Relaxed structures: CH on MoS2

In the stack, the two sheets are strained by up to about 3% to share a cell.

The stack (C38H38Mo12S24), relaxed in r2SCAN+rVV10:
112
Lattice="11.0022 0 0 -5.5011 9.5282 0 0 0 22.5396" pbc="T T F"
S 1.834 0 6.999
S 7.335 0 6.999
S -0.917 1.588 6.999
S 4.584 1.588 6.999
S 1.834 3.176 6.999
S 7.335 3.176 6.999
S -0.917 4.764 6.999
S 4.584 4.764 6.999
S -3.667 6.352 6.999
S 1.834 6.352 6.999
S -0.917 7.94 6.999
S 4.584 7.94 6.999
Mo 0 0 8.556
Mo 5.501 0 8.556
Mo 2.751 1.588 8.556
Mo 8.252 1.588 8.556
Mo 0 3.176 8.556
Mo 5.501 3.176 8.556
Mo -2.751 4.764 8.556
Mo 2.751 4.764 8.556
Mo 0 6.352 8.556
Mo 5.501 6.352 8.556
Mo -2.75 7.94 8.556
Mo 2.75 7.94 8.556
S 1.834 0 10.111
S 7.335 0 10.112
S -0.918 1.588 10.112
S 4.585 1.589 10.112
S 1.833 3.177 10.112
S 7.335 3.176 10.113
S -0.917 4.764 10.112
S 4.584 4.764 10.112
S -3.667 6.351 10.112
S 1.834 6.352 10.113
S -0.916 7.94 10.112
S 4.584 7.939 10.112
H 1.758 0.003 12.869
H 8.417 0.504 12.867
H 4.074 1.005 12.868
H -0.269 1.507 12.868
H 6.39 2.009 12.866
H 2.047 2.51 12.868
H 8.707 3.012 12.866
H 4.363 3.513 12.867
H 0.021 4.015 12.867
H 6.68 4.516 12.866
H 2.337 5.018 12.866
H -2.006 5.519 12.867
H 4.653 6.021 12.867
H 0.31 6.522 12.866
H -4.033 7.024 12.868
H 2.626 7.525 12.866
H -1.717 8.027 12.868
H 4.943 8.528 12.868
H 0.599 9.029 12.867
C 1.758 0.003 13.975
C 8.417 0.504 13.974
C 4.073 1.005 13.974
C -0.269 1.507 13.975
C 6.39 2.009 13.974
C 2.047 2.51 13.974
C 8.707 3.012 13.974
C 4.363 3.513 13.974
C 0.021 4.014 13.974
C 6.679 4.517 13.974
C 2.337 5.017 13.974
C -2.006 5.519 13.974
C 4.653 6.021 13.974
C 0.31 6.522 13.974
C -4.033 7.024 13.974
C 2.626 7.525 13.974
C -1.717 8.027 13.974
C 4.943 8.529 13.974
C 0.599 9.029 13.974
C 0.31 0.17 14.435
C 6.969 0.671 14.434
C 2.626 1.173 14.434
C 9.286 1.674 14.434
C 4.942 2.176 14.434
C 0.6 2.677 14.434
C 7.259 3.179 14.434
C 2.916 3.68 14.434
C -1.427 4.182 14.434
C 5.232 4.683 14.434
C 0.889 5.185 14.434
C 7.548 5.687 14.434
C 3.205 6.188 14.434
C -1.138 6.689 14.434
C 5.522 7.191 14.434
C 1.179 7.692 14.434
C -3.164 8.194 14.434
C 3.495 8.695 14.434
C -0.848 9.197 14.434
H 0.31 0.17 15.541
H 6.969 0.672 15.54
H 2.626 1.173 15.541
H 9.285 1.674 15.54
H 4.943 2.176 15.54
H 0.6 2.677 15.541
H 7.259 3.179 15.54
H 2.916 3.68 15.54
H -1.427 4.182 15.54
H 5.232 4.683 15.54
H 0.889 5.185 15.54
H 7.548 5.686 15.54
H 3.205 6.188 15.54
H -1.138 6.689 15.54
H 5.522 7.191 15.54
H 1.179 7.692 15.54
H -3.164 8.194 15.541
H 3.495 8.695 15.54
H -0.848 9.197 15.54
